Relaxed structures: amorphous SiO2/HfO2 with an oxide layer of 75% W and 25% Ti

Each slab has the added oxide between SiO2 below and HfO2 above. Learned potentials melted, quenched and relaxed it. DFT then relaxed only its middle, for up to 12 steps.

A slab (Hf24O118Si24Ti2W6), relaxed in r2SCAN:
174
Lattice="10.5 0 0 0 10.5 0 0 0 30" pbc="T T F"
O 6.755 5.609 5.121
O 3.919 6.022 5.111
O 9.316 6.219 5.128
O 10.026 8.776 5.128
O 8.464 3.611 5.295
O 1.366 6.71 5.294
O 8.96 0.891 5.51
Si 8.218 5.173 5.694
Si 10.4 7.28 5.695
O 2.693 2.35 5.808
Si 5.292 5.45 5.795
O 5.055 3.831 5.862
O 0.951 0.298 5.975
Si 9.948 10.167 5.978
Si 2.692 6.386 6.146
Si 8.991 2.382 6.215
O 4.995 1.237 6.502
Si 4.161 2.634 6.48
O 0.071 2.704 6.487
Si 1.38 1.749 6.573
O 3.12 7.67 7.04
O 5.299 9.043 7.114
O 2.547 5.173 7.239
O 5.401 6.365 7.162
O 8.339 5.241 7.314
O 10.437 7.407 7.326
O 9.418 9.768 7.476
Si 5.199 0.071 7.629
O 8.08 2.36 7.568
Si 4.609 7.704 7.697
O 3.86 3.095 8.002
O 1.715 1.569 8.137
O 6.625 0.3 8.336
Si 9.597 8.398 8.326
O 3.906 0.121 8.607
Si 3.162 4.442 8.566
O 8.208 7.57 8.595
Si 7.564 1.498 8.836
Si 8.342 5.941 8.754
Si 2.704 0.962 9.252
O 4.587 7.836 9.295
O 1.847 4.193 9.55
O 4.125 5.313 9.49
O 7.001 5.515 9.58
O 0.161 8.45 9.6
O 9.591 5.565 9.699
O 8.783 0.917 9.753
O 6.653 2.442 9.794
O 1.697 0.059 10.128
O 3.374 1.973 10.295
Si 4.065 6.706 10.32
O 0.096 2.562 10.615
O 2.495 7.084 10.67
Si 1.06 7.917 10.895
Si 1.201 3.72 10.97
Si 9.424 1.549 11.111
Si 6.659 5.582 11.164
Si 9.643 5.795 11.324
Si 6.539 2.588 11.404
O 5.287 6.479 11.41
Si 1.38 0.054 11.714
O 10.433 7.119 11.717
O 6.347 4.137 11.794
O 0.183 4.671 11.84
Si 3.479 2.111 11.934
O 8.064 2.09 11.935
O 8.108 5.966 11.87
O 10.322 0.52 12.011
O 5.162 1.941 12
O 2.427 3.404 12.019
O 1.466 8.992 12.043
O 5.822 9.149 12.253
O 2.578 0.83 12.486
O 3.761 2.461 13.854
W 5.451 9.089 13.907
O 3.726 8.457 14.024
O 6.113 7.164 14.237
O 5.268 0.36 14.302
O 6.432 2.929 14.792
O 7.373 9.289 14.804
O 8.735 1.238 15.298
W 4.599 1.987 15.277
O 9.226 4.217 15.321
O 1.053 6.914 15.327
O 8.652 6.815 15.43
Ti 2.728 7.472 15.376
W 8.061 2.904 15.561
W 6.944 7.188 15.827
O 3.489 5.865 15.878
O 3.437 0.829 16.083
O 9.989 9.373 16.098
O 5.336 8.615 16.207
W 8.422 10.005 16.202
O 4.214 3.459 16.319
Hf 10.198 5.93 16.518
O 6.568 5.679 16.669
O 5.832 1.002 16.789
O 1.284 4.552 16.768
O 2.741 8.437 16.889
Ti 4.661 10.119 17.09
W 2.985 4.655 17.228
O 7.643 8.402 17.213
O 7.76 2.971 17.275
O 8.286 0.373 17.773
O 9.03 5.418 18.084
O 0.444 7.086 18.184
O 2.99 3.189 18.527
O 3.097 5.926 18.473
O 3.321 10.349 18.52
O 0.323 2.576 18.571
O 5.688 3.247 18.738
Hf 1.868 8.48 18.695
O 5.82 9.925 18.748
O 0.769 10.171 18.747
Hf 7.041 4.932 18.793
O 5.656 6.613 18.8
Hf 1.882 1.444 19.015
Hf 7.049 1.649 18.973
Hf 6.929 8.137 19.22
O 7.997 3.407 19.739
O 8.761 8.648 19.764
Hf 9.857 6.607 19.946
O 7.862 6.399 19.995
O 3.341 8.274 20.083
O 8.628 1.109 20.198
Hf 9.867 3.009 20.216
Hf 4.365 3.209 20.3
Hf 4.296 6.392 20.332
Hf 4.465 10.132 20.289
Hf 9.928 10.117 20.296
O 3.298 1.407 20.495
O 5.849 1.308 20.634
O 0.148 4.869 20.601
O 0.638 8.249 20.623
O 3.257 4.785 20.718
O 5.801 4.86 20.703
O 0.69 1.36 20.761
O 5.802 8.439 20.82
O 4.666 3.087 22.389
O 9.915 3.093 22.388
O 4.668 6.592 22.392
O 9.919 6.585 22.39
O 4.662 10.086 22.389
O 9.912 10.092 22.387
O 1.94 3.087 22.584
O 7.19 3.088 22.583
O 1.945 6.586 22.583
O 7.193 6.585 22.585
O 1.937 10.086 22.582
O 7.186 10.088 22.586
Hf 0.823 1.337 22.87
Hf 6.072 1.338 22.873
Hf 0.825 4.838 22.873
Hf 6.076 4.837 22.873
Hf 0.825 8.335 22.869
Hf 6.073 8.336 22.874
Hf 3.408 3.084 23.973
Hf 8.66 3.087 23.973
Hf 3.411 6.586 23.974
Hf 8.662 6.586 23.973
Hf 3.408 10.085 23.971
Hf 8.657 10.087 23.971
O 4.699 1.336 24.341
O 9.95 1.339 24.339
O 4.703 4.834 24.342
O 9.953 4.837 24.345
O 4.703 8.338 24.347
O 9.952 8.339 24.337
O 2.259 1.335 24.399
O 7.509 1.339 24.4
O 2.261 4.837 24.403
O 7.513 4.837 24.402
O 2.26 8.335 24.398
O 7.511 8.335 24.4

A slab (Hf24O118Si24Ti2W6), relaxed in r2SCAN:
174
Lattice="10.5 0 0 0 10.5 0 0 0 30" pbc="T T F"
O 10.09 9.16 5.096
O 9.346 1.275 5.18
O 10.116 6.56 5.165
O 9.196 4.045 5.311
O 2.081 8.043 5.405
Si 0.441 7.893 5.677
O 7.469 5.895 5.846
Si 9.2 10.285 5.872
Si 9.087 5.543 5.957
O 4.703 9.292 5.996
O 7.614 9.796 5.968
Si 9.341 2.633 6.101
O 5.853 1.203 6.162
O 4.55 5.86 6.152
Si 3.198 8.731 6.477
Si 6.062 10.117 6.507
O 5.995 3.833 6.623
Si 6.083 5.442 6.619
O 0.166 2.857 7.003
Si 6.465 2.39 7.105
O 8.076 2.392 7.08
O 2.293 9.936 7.072
O 0.282 7.858 7.319
O 10.027 10.475 7.277
O 1.754 5.787 7.42
Si 3.392 6.002 7.354
O 9.614 5.577 7.533
O 3.493 7.612 7.63
Si 1.002 10.329 7.971
O 6.267 6.156 8.062
Si 0.398 6.431 8.129
O 6.15 9.936 8.124
O 3.85 4.76 8.323
Si 0.568 2.601 8.545
O 1.461 1.271 8.553
O 6.029 2.026 8.623
O 1.645 3.627 9.245
Si 6.373 0.535 9.284
O 0.972 9.403 9.27
O 9.719 2.463 9.492
Si 3.173 4.043 9.635
Si 6.27 6.121 9.636
O 7.94 0.488 9.72
O 0.234 6.607 9.751
O 6.147 4.58 9.949
O 4.225 2.932 10.232
O 5.027 6.955 10.192
O 7.567 6.669 10.399
O 2.69 7.717 10.385
O 5.37 0.288 10.517
Si 8.588 1.8 10.458
Si 1.811 9.051 10.576
Si 5.735 3.324 10.809
O 3.127 5.17 10.798
O 7.194 2.553 10.874
Si 3.689 6.655 11.039
O 2.804 10.227 11.014
Si 0.189 7.055 11.376
O 0.676 8.596 11.613
Si 4.247 0.048 11.65
O 9.274 1.412 11.897
O 10.057 4.21 11.85
Si 7.766 6.641 12.013
O 9.277 7.103 12.151
O 1.136 6.126 12.305
O 5.537 3.72 12.375
O 3.959 1.395 12.496
O 4.093 6.892 12.588
O 7.634 5.189 12.72
O 6.69 7.61 12.728
O 4.778 9.418 12.66
O 1.823 3.081 12.882
W 0.647 4.469 13.164
Si 5.179 7.946 13.177
Si 6.786 4 13.371
W 8.943 1.312 13.733
O 7.544 2.59 13.686
O 8.254 10.271 13.85
W 3.024 2.007 13.999
O 0.13 1.244 14.382
O 9.973 3.77 14.411
O 4.368 2.958 14.58
O 1.584 5.374 14.717
O 2.904 0.516 14.814
O 5.079 7.865 14.792
O 6.295 4.479 14.862
O 1.998 2.919 15.572
Ti 0.193 2.656 15.904
O 8.699 1.531 15.953
O 5.6 1.523 16.234
W 5.629 3.331 16.193
Hf 2.203 4.86 16.468
O 3.586 6.45 16.643
W 4.848 7.769 16.633
O 4.025 9.307 16.922
O 4.135 3.931 16.97
O 0.27 4.268 16.958
O 6.576 7.928 17.06
O 6.9 3.636 17.363
O 0.188 1.848 17.512
W 8.892 0.801 17.646
Ti 4.602 0.714 17.695
O 3.145 1.573 17.933
O 9.938 9.899 17.905
O 7.386 10.432 18.071
O 1.991 4.587 18.772
O 4.935 7.396 18.768
O 5.407 1.963 18.885
O 8.761 2.105 18.961
Hf 0.019 3.54 18.969
O 1.701 7.323 19.076
O 1.859 9.849 19.119
O 4.966 9.949 19.097
O 8.727 4.681 19.187
O 8.723 7.843 19.238
Hf 6.813 8.562 19.225
O 5.197 4.409 19.347
Hf 3.504 3.149 19.402
Hf 3.362 8.526 19.54
Hf 0.125 8.61 19.507
Hf 7.033 3.363 19.553
O 1.296 2.315 19.897
Hf 1.715 5.856 20.613
Hf 8.693 6.09 20.638
O 6.807 7.023 20.56
Hf 1.835 0.593 20.704
Hf 5.471 0.719 20.742
Hf 5.152 5.876 20.685
O 3.631 1.738 20.795
O 0.095 4.522 20.887
O 3.468 7.029 20.91
O 10.499 7.058 20.894
O 6.762 9.632 20.938
O 6.877 2.028 20.951
O 0.154 9.85 21.038
O 3.35 4.482 21.072
O 7.016 4.662 21.132
O 3.449 9.72 21.158
O 1.722 0.432 22.762
O 5.234 0.427 22.766
O 8.734 0.432 22.763
O 1.717 5.68 22.759
O 5.233 5.677 22.761
O 8.721 5.682 22.762
O 1.728 8.407 22.948
O 1.723 3.156 22.952
O 5.226 3.151 22.95
O 8.723 3.155 22.954
O 5.231 8.404 22.953
O 8.729 8.405 22.959
Hf 3.474 4.27 23.24
Hf 6.974 4.274 23.244
Hf 10.472 4.275 23.243
Hf 3.479 9.523 23.245
Hf 6.981 9.522 23.248
Hf 10.479 9.527 23.245
Hf 1.723 1.69 24.344
Hf 5.227 1.689 24.345
Hf 8.726 1.689 24.345
Hf 1.725 6.94 24.339
Hf 5.228 6.936 24.342
Hf 8.727 6.937 24.346
O 3.476 0.398 24.712
O 6.982 0.399 24.717
O 10.479 0.398 24.719
O 3.475 5.647 24.704
O 6.976 5.647 24.718
O 10.472 5.648 24.714
O 3.475 2.839 24.77
O 6.972 2.84 24.774
O 10.473 2.841 24.772
O 3.476 8.087 24.77
O 6.976 8.089 24.776
O 10.481 8.09 24.772

A slab (Hf24O118Si24Ti2W6), relaxed in r2SCAN:
174
Lattice="10.5 0 0 0 10.5 0 0 0 30" pbc="T T F"
O 8.869 8.301 5.097
O 10.175 5.834 5.219
O 6.502 7.397 5.345
O 6.655 10.052 5.348
O 0.759 0.532 5.355
O 0.396 3.266 5.4
O 6.299 2.237 5.484
O 8.28 4 5.499
O 0.887 8.255 5.659
Si 7.415 8.677 5.742
Si 10.03 7.358 5.785
Si 9.808 4.388 5.893
O 5.803 4.938 5.897
Si 6.811 3.659 6.09
Si 0.844 1.93 6.205
Si 6.358 0.833 6.329
Si 0.954 9.727 6.341
Si 6.037 6.415 6.54
O 2.39 1.992 6.768
O 4.859 0.7 7.045
O 2.43 9.941 7.009
O 7.738 0.859 7.227
O 4.779 7.23 7.182
O 9.678 7.114 7.348
O 10.222 1.77 7.405
O 7.6 8.695 7.384
O 10.159 9.803 7.363
Si 3.263 0.778 7.479
O 9.866 4.404 7.508
O 6.827 3.411 7.687
O 7.197 6.24 7.699
Si 9.21 0.554 7.874
Si 8.287 7.394 8.117
O 2.878 5.903 8.249
O 4.265 3.652 8.506
Si 3.914 7.117 8.525
O 1.578 3.756 8.612
Si 5.808 3.282 8.929
Si 0.038 4.119 8.936
Si 2.948 4.463 8.982
O 3.038 0.694 9.088
O 3.528 8.604 9.08
O 5.792 1.748 9.439
O 9.026 0.32 9.452
O 8.617 7.53 9.675
O 10.207 5.434 9.79
O 4.731 6.52 9.845
O 10.152 2.899 9.944
Si 3.326 9.91 10.067
O 6.377 4.163 10.167
O 2.99 4.706 10.582
Si 9.717 6.735 10.594
O 0.578 7.542 10.848
Si 5.671 1.132 10.937
Si 8.569 0.289 10.982
O 4.533 10.491 10.984
Si 3.961 5.892 11.149
O 2.199 9.479 11.149
O 6.998 0.267 11.204
Si 10.253 2.694 11.545
O 9.157 1.541 11.824
Si 6.074 3.995 11.767
O 3.056 7.036 11.828
Si 1.778 8.047 11.806
O 9.155 9.492 11.802
O 5.563 2.437 11.939
O 8.939 6.401 11.975
O 1.164 2.188 12.225
O 4.975 5.135 12.154
O 9.934 4.061 12.287
O 7.372 4.329 12.65
Si 8.807 5.055 12.874
O 1.233 8.122 13.319
W 9.367 9.767 13.649
O 0.274 0.317 13.949
O 2.916 0.856 13.951
W 1.562 1.885 14.046
O 7.988 0.054 14.246
O 2.447 3.456 14.445
O 9.156 5.325 14.424
O 9.493 8.252 14.579
O 10.457 2.779 14.857
Ti 0.784 7.473 15.024
O 4.46 5.874 15.13
O 1.768 5.939 15.155
O 7.688 3.106 15.414
W 3.23 4.811 15.62
O 4.624 3.278 15.735
Ti 9.399 3.92 15.662
O 1.457 8.856 16
O 1.406 1.124 16.1
W 6.251 3.097 16.514
O 10.258 6.971 16.636
O 7.587 7.802 16.669
W 1.369 10.276 17.208
O 9.88 4.244 17.334
O 6.35 1.651 17.434
O 3.082 4.841 17.38
O 6.535 4.526 17.539
W 8.988 7.754 17.612
O 9.996 9.49 17.571
O 3.073 10.104 17.63
O 0.979 0.76 18.901
O 8.81 6.387 18.92
O 1.394 3.426 19.207
O 8.276 8.749 19.24
O 4.707 3.4 19.288
O 1.318 5.977 19.343
O 4.962 8.68 19.34
Hf 10.188 4.589 19.356
O 4.794 5.927 19.411
O 1.371 8.848 19.388
O 4.868 0.64 19.485
O 8.309 0.746 19.492
O 8.257 3.78 19.519
Hf 6.357 4.549 19.613
Hf 3.033 4.675 19.579
Hf 3.28 9.771 19.686
Hf 10 9.969 19.732
Hf 6.569 9.991 19.78
Hf 1.315 2.087 20.766
Hf 1.34 7.301 20.84
Hf 4.73 2.073 20.866
Hf 8.306 2.218 20.875
Hf 4.899 7.285 20.853
Hf 8.389 7.264 20.883
O 10.134 3.193 20.973
O 3.007 3.203 21.117
O 6.457 3.164 21.119
O 3.152 8.366 21.121
O 10.041 8.454 21.091
O 2.941 0.64 21.197
O 6.712 5.914 21.182
O 10.004 5.901 21.243
O 6.669 8.469 21.151
O 10.191 0.694 21.306
O 3.041 5.89 21.297
O 6.571 0.68 21.369
O 1.321 1.808 22.961
O 4.825 1.803 22.96
O 8.329 1.807 22.964
O 1.325 7.058 22.973
O 4.827 7.053 22.969
O 8.332 7.056 22.968
O 1.328 4.531 23.169
O 4.824 4.527 23.158
O 8.33 4.53 23.163
O 1.329 9.778 23.16
O 4.83 9.776 23.155
O 8.333 9.779 23.158
Hf 3.079 0.393 23.44
Hf 6.581 0.394 23.444
Hf 10.08 0.398 23.447
Hf 6.577 5.644 23.45
Hf 3.078 5.645 23.456
Hf 10.079 5.647 23.457
Hf 4.825 3.056 24.546
Hf 1.327 3.056 24.551
Hf 8.327 3.058 24.55
Hf 1.33 8.312 24.555
Hf 4.831 8.31 24.55
Hf 8.332 8.31 24.551
O 3.075 1.762 24.911
O 6.576 1.763 24.916
O 10.077 1.765 24.921
O 3.079 7.017 24.927
O 6.582 7.014 24.921
O 10.079 7.017 24.931
O 3.079 4.204 24.983
O 6.574 4.204 24.973
O 10.076 4.207 24.983
O 3.082 9.459 24.974
O 6.581 9.456 24.972
O 10.081 9.461 24.978

A slab (Hf24O118Si24Ti2W6), relaxed in r2SCAN:
174
Lattice="10.5 0 0 0 10.5 0 0 0 30" pbc="T T F"
O 4.819 0.511 5.144
O 2.461 5.691 5.307
O 5.513 8.206 5.296
O 7.657 6.452 5.449
O 1.726 8.403 5.411
O 7.354 10.024 5.411
O 10.147 10.12 5.384
O 2.208 0.648 5.472
O 3.628 3.132 5.498
O 5.112 5.533 5.484
O 10.402 6.494 5.678
Si 5.764 9.775 5.739
Si 3.611 1.467 5.82
Si 3.704 4.766 5.91
Si 6.106 6.777 5.887
Si 1.471 6.856 5.945
Si 1.202 9.896 5.89
Si 8.765 9.824 6.228
Si 8.962 6.721 6.419
O 8.879 8.307 6.824
O 5.441 9.821 7.346
O 8.666 0.412 7.418
O 3.866 1.414 7.421
O 3.632 4.993 7.531
O 6.324 6.992 7.493
O 1.096 9.805 7.495
O 8.414 3.063 7.566
O 1.766 6.825 7.554
O 8.94 5.704 7.699
Si 5.03 0.634 8.237
Si 7.987 1.631 8.215
O 6.371 1.542 8.288
Si 3.048 6.274 8.375
Si 8.961 4.293 8.496
O 4.09 7.516 8.574
O 0.04 3.918 8.856
Si 5.612 7.059 8.899
O 0.951 1.283 9.147
Si 0.948 10.154 9.057
O 5.571 5.503 9.336
O 8.528 1.628 9.727
O 7.871 4.296 9.737
O 4.578 0.366 9.761
Si 0.875 2.805 9.75
O 10.124 9.557 9.843
O 2.425 3.248 9.944
O 2.654 5.864 9.866
O 2.137 9.366 9.855
O 6.33 7.812 10.157
Si 6.4 4.6 10.382
O 5.217 3.497 10.725
O 10.489 2.726 11.115
Si 3.59 3.346 11.092
Si 9.055 1.964 11.216
Si 4.369 0.517 11.373
Si 3.076 6.157 11.397
Si 2.242 8.972 11.445
Si 9.986 9.639 11.47
Si 6.074 7.063 11.612
O 6.732 5.577 11.654
O 4.494 6.854 11.696
O 3.525 1.866 11.759
O 2.108 7.386 11.835
O 9.336 0.528 11.874
O 3.6 9.699 11.935
O 3.155 4.642 12.016
O 5.764 0.651 12.159
O 7.923 2.599 12.165
O 9.064 8.502 12.188
O 0.947 9.611 12.156
O 9.386 4.836 12.693
O 6.592 7.952 12.857
Hf 6.798 1.612 13.459
W 8.076 8.603 13.816
O 7.902 10.341 13.781
O 5.642 2.97 14.397
W 9.188 4.947 14.367
O 8.16 6.492 14.549
O 0.03 0.53 14.758
O 0.459 5.325 14.847
O 9.651 8.436 14.868
O 8.451 3.413 14.962
O 6.011 0.707 15.275
O 7.163 8.611 15.539
W 5.32 2.345 16.117
W 0.126 9.993 16.097
O 1.718 9.103 16.153
O 3.642 2.609 16.339
O 2.578 6.169 16.353
Hf 8.607 7.328 16.524
O 0.82 3.568 16.643
O 9.047 5.294 16.566
W 0.984 5.584 16.665
O 8.158 1.498 16.762
Hf 7.157 10.367 16.885
O 0.162 7.164 17.046
O 9.036 9.39 17.03
O 6.249 3.634 17.078
Hf 8.329 3.428 17.297
O 0.476 0.669 17.428
O 4.402 8.182 17.488
O 5.518 1.051 17.622
Ti 2.555 8.236 17.663
O 7.079 7.513 17.934
Si 0.84 3.301 18.224
O 4.92 5.6 18.246
O 1.049 4.909 18.55
O 9.85 2.874 18.699
W 5.466 7.234 18.723
O 7.891 4.998 18.776
O 2.261 6.988 18.852
O 2.337 9.653 18.909
O 1.897 2.369 19.019
O 7.166 10.125 18.981
O 7.356 2.682 19.176
Ti 6.201 4.439 19.363
Hf 0.662 0.436 19.458
Hf 5.98 1.217 19.619
O 10.041 9.382 19.592
O 4.854 3.123 19.855
O 9.977 6.845 19.94
O 4.806 8.352 20.066
O 6.187 6.177 20.17
Hf 1.181 6.085 20.389
O 4.322 0.696 20.565
Hf 8.433 9.762 20.631
O 9.718 1.096 20.712
Hf 3.118 2.554 20.693
Hf 8.802 2.883 20.733
Hf 8.355 6.059 20.663
Hf 3.257 9.418 20.736
O 9.857 4.526 20.955
O 1.93 0.751 21.116
O 2.134 4.293 21.103
O 7.202 0.912 21.215
O 7.204 4.231 21.185
O 1.956 7.876 21.211
O 7.686 7.966 21.151
O 3.243 2.605 22.811
O 8.495 2.606 22.829
O 3.238 6.104 22.811
O 8.49 6.109 22.829
O 3.244 9.618 22.812
O 8.499 9.615 22.83
O 0.713 2.606 23.016
O 5.969 2.608 23.022
O 0.71 6.104 23.012
O 5.965 6.109 23.015
O 0.716 9.607 23.017
O 5.97 9.61 23.021
Hf 1.83 0.857 23.298
Hf 7.085 0.859 23.315
Hf 1.826 4.356 23.295
Hf 7.08 4.358 23.311
Hf 1.825 7.856 23.294
Hf 7.08 7.859 23.312
Hf 4.49 2.607 24.402
Hf 9.747 2.603 24.412
Hf 4.488 6.107 24.4
Hf 9.744 6.104 24.411
Hf 4.492 9.611 24.4
Hf 9.749 9.606 24.412
O 0.396 0.855 24.832
O 3.199 0.862 24.773
O 5.639 0.857 24.834
O 8.453 0.858 24.791
O 0.392 4.354 24.83
O 3.195 4.359 24.768
O 5.635 4.36 24.829
O 8.449 4.357 24.785
O 0.392 7.852 24.828
O 3.196 7.859 24.763
O 5.635 7.858 24.831
O 8.45 7.858 24.786

A slab (Hf24O118Si24Ti2W6), relaxed in r2SCAN:
174
Lattice="10.5 0 0 0 10.5 0 0 0 30" pbc="T T F"
O 3.032 5.545 5.088
O 1.016 7.548 5.123
O 3.666 2.724 5.165
O 10.329 9.98 5.314
O 8.821 7.913 5.39
O 4.324 0.111 5.55
O 6.169 8.656 5.513
O 1.853 0.997 5.696
O 9.912 2.078 5.81
O 6.963 6.157 5.753
Si 2.386 6.914 5.77
O 3.54 8.05 5.751
Si 10.304 8.427 5.792
Si 3.625 4.202 5.855
Si 3.38 1.358 6.017
Si 0.332 0.782 6.132
Si 7.364 7.682 6.057
Si 4.714 9.126 6.095
O 7.902 3.769 6.242
O 5.187 4.408 6.222
O 10.488 4.592 6.534
Si 6.7 4.818 6.599
Si 9.413 3.357 6.677
O 2.556 3.998 7.078
O 1.871 6.428 7.254
O 10.494 8.426 7.422
Si 1.29 4.928 7.49
O 3.558 1.579 7.624
O 0.295 0.471 7.736
O 7.48 7.823 7.656
O 4.841 9.188 7.696
O 9.469 2.91 8.238
O 6.757 5.049 8.211
Si 10.331 9.633 8.511
O 4.723 3.605 8.838
Si 4.251 2.041 8.987
O 0.951 4.481 9.001
Si 7.698 8.406 9.137
O 8.808 9.596 9.057
O 5.373 0.874 9.224
Si 5.076 9.767 9.164
Si 10.099 3.718 9.505
Si 5.924 4.51 9.515
O 6.372 9.044 9.759
O 0.798 9.551 9.785
O 3.765 9.283 9.981
O 9.242 4.941 10.111
O 8.107 7.231 10.14
O 3.27 1.888 10.258
O 5.346 5.776 10.363
O 10.283 2.565 10.604
O 6.761 3.564 10.58
O 0.136 7.241 10.711
Si 9.271 6.375 10.852
Si 0.549 8.74 11.155
Si 3.502 9.001 11.553
Si 3.006 1.329 11.749
O 1.427 1.108 11.924
Si 5.057 6.26 11.906
O 1.959 8.667 11.916
O 7.434 1.388 12.028
O 4.382 7.727 12
O 9.846 9.526 12
Si 0.288 2.235 12.102
Si 7.074 2.986 12.081
O 3.803 10.483 12.2
O 9.064 6.217 12.42
O 7.181 9.317 12.446
O 4.027 5.133 12.527
O 3.278 2.552 12.748
O 6.376 6.22 12.817
W 8.414 10.433 12.796
O 0.49 3.628 12.91
O 8.16 3.836 12.939
O 5.747 3.13 12.989
O 9.701 1.564 13.104
Si 4.28 3.698 13.2
Ti 7.912 6.004 13.804
Ti 9.582 3.464 14.173
O 8.474 7.616 14.531
O 8.469 10.206 14.614
O 3.919 3.788 14.806
O 0.418 9.238 14.81
O 9.185 5.019 15.015
O 8.511 2.426 15.391
O 0.915 3.06 15.398
O 6.818 5.492 15.506
W 9.468 8.798 15.578
W 2.433 3.772 15.877
O 0.139 7.16 16.222
O 2.155 5.495 16.267
O 7.04 0.705 17.022
W 7.882 5.434 16.965
O 8.295 7.101 16.974
W 7.99 2.122 17.093
O 6.748 3.555 17.315
O 9.547 9.396 17.28
O 2.888 3.108 17.403
O 9.443 4.549 17.535
W 1.234 6.702 17.502
O 2.431 7.981 17.608
O 9.622 1.807 17.833
O 7.285 5.495 18.824
O 1.385 5.214 18.859
O 0.205 7.355 18.875
O 4.537 2.535 19.246
Hf 9.941 3.439 19.208
O 4.624 7.831 19.238
O 4.55 10.316 19.22
O 1.185 2.517 19.261
O 7.958 2.751 19.283
O 4.434 5.047 19.255
O 7.931 7.926 19.324
O 1.068 10.017 19.307
Hf 2.94 9.086 19.431
Hf 9.586 9.13 19.442
O 7.921 10.387 19.377
Hf 6.139 3.763 19.466
Hf 2.869 3.648 19.578
Hf 6.251 9.014 19.681
O 2.549 7.484 20.625
Hf 1.05 1.035 20.738
Hf 0.834 6.338 20.732
Hf 4.453 6.404 20.702
Hf 7.94 6.437 20.689
Hf 4.546 1.153 20.774
Hf 8.025 1.248 20.814
O 9.701 4.962 20.762
O 9.826 2.222 20.907
O 6.259 2.293 21.016
O 2.797 2.219 21.07
O 6.222 7.526 21.104
O 9.73 7.549 21.068
O 2.652 4.972 21.192
O 6.286 4.988 21.153
O 2.819 10.186 21.187
O 9.761 10.251 21.188
O 6.198 10.244 21.26
O 0.981 0.846 22.857
O 4.488 0.848 22.852
O 7.991 0.842 22.861
O 0.977 6.094 22.857
O 4.487 6.093 22.853
O 7.983 6.092 22.857
O 0.982 3.569 23.046
O 4.484 3.572 23.046
O 7.982 3.565 23.046
O 0.986 8.821 23.048
O 4.49 8.823 23.037
O 7.992 8.818 23.048
Hf 2.732 4.689 23.339
Hf 6.236 4.689 23.34
Hf 9.731 4.688 23.339
Hf 2.739 9.941 23.335
Hf 6.242 9.941 23.335
Hf 9.738 9.941 23.346
Hf 0.984 2.105 24.438
Hf 4.486 2.106 24.435
Hf 7.984 2.104 24.441
Hf 0.982 7.355 24.437
Hf 4.485 7.358 24.43
Hf 7.985 7.353 24.439
O 2.74 0.817 24.802
O 6.236 0.817 24.804
O 9.739 0.816 24.818
O 2.733 6.069 24.803
O 6.236 6.067 24.809
O 9.733 6.064 24.809
O 2.733 3.257 24.866
O 6.233 3.258 24.87
O 9.732 3.256 24.866
O 2.739 8.508 24.86
O 6.234 8.508 24.86
O 9.736 8.506 24.873
